Relaxed point defects in Sc2MoO6 (P42/mnm)

Each is one defect in a periodic cell, named by the atoms that it adds and removes. Nearby atoms may have rearranged, and its site needn't be the most stable one. Unless it was free, the lattice is the bulk crystal's, which may come from another functional.

O in place of one Sc atom (Mo8O49Sc15, charge +1), loosely relaxed in r2SCAN:
72
Lattice="-9.5044 0 0 0 -9.5044 0 -4.7522 -4.7522 9.3085" pbc="T T T"
O -8.202 -8.13 0.037
O -3.355 -8.145 0.026
O -1.32 -6.162 0.045
O -6.101 -6.121 0.04
O -8.551 -0.969 1.248
O -5.66 -8.603 1.412
O -8.59 -5.634 1.432
O -3.824 -5.611 1.413
O -5.617 -3.83 1.37
O -0.891 -3.817 1.416
Sc -2.408 -2.395 1.418
O -3.859 -0.912 1.412
Sc -2.435 -7.054 1.546
Sc -7.113 -7.109 1.585
Sc -7.068 -2.405 1.56
O -1.051 -8.818 1.798
O -10.239 -9.506 2.905
O -10.926 -10.625 3.011
Sc -4.77 -9.495 3.087
Sc -9.486 -4.718 3.094
Sc -4.811 -4.703 3.095
O -6.207 -10.972 3.224
O -8.034 -8.023 3.22
O -3.317 -7.978 3.229
O -10.996 -6.186 3.23
O -6.217 -6.225 3.233
O -7.988 -3.294 3.225
O -3.137 -3.154 3.217
Mo -7.178 -11.8 4.647
O -3.679 -10.526 4.645
O -5.786 -8.523 4.643
Mo -7.236 -7.222 4.574
Mo -2.44 -7.032 4.635
O -8.521 -5.775 4.64
O -10.521 -3.654 4.643
O -5.691 -3.722 4.598
O -8.465 -10.597 4.743
O -3.763 -5.673 4.658
O -10.676 -8.418 4.788
Mo -2.513 -2.504 4.856
O -11.005 -11.005 6.085
O -6.157 -11.008 6.076
Sc -9.526 -9.503 6.114
O -8.055 -8.056 6.075
O -3.351 -7.949 6.088
O -6.249 -6.265 6.079
O -10.985 -6.168 6.067
Sc -4.991 -4.761 6.139
O -7.932 -3.344 6.083
Sc -4.775 -9.454 6.207
Sc -9.455 -4.735 6.206
O -3.319 -3.335 6.179
Sc -11.788 -7.186 7.716
Sc -7.11 -7.099 7.68
Sc -7.044 -11.923 7.761
O -10.405 -8.656 7.842
O -13.282 -5.679 7.775
O -5.637 -13.392 7.92
O -10.398 -13.327 7.888
Sc -11.842 -11.831 7.871
O -13.344 -10.392 7.878
O -8.598 -10.437 7.872
O -5.679 -8.621 7.911
O -8.599 -5.641 7.88
O -8.136 -8.14 9.248
Mo -14.051 -4.927 9.181
Mo -14.219 -9.492 9.307
Mo -9.447 -9.525 9.251
O -12.872 -8.156 9.284
O -10.846 -6.117 9.278
O -6.088 -6.096 9.293
Mo -9.5 -4.749 9.3
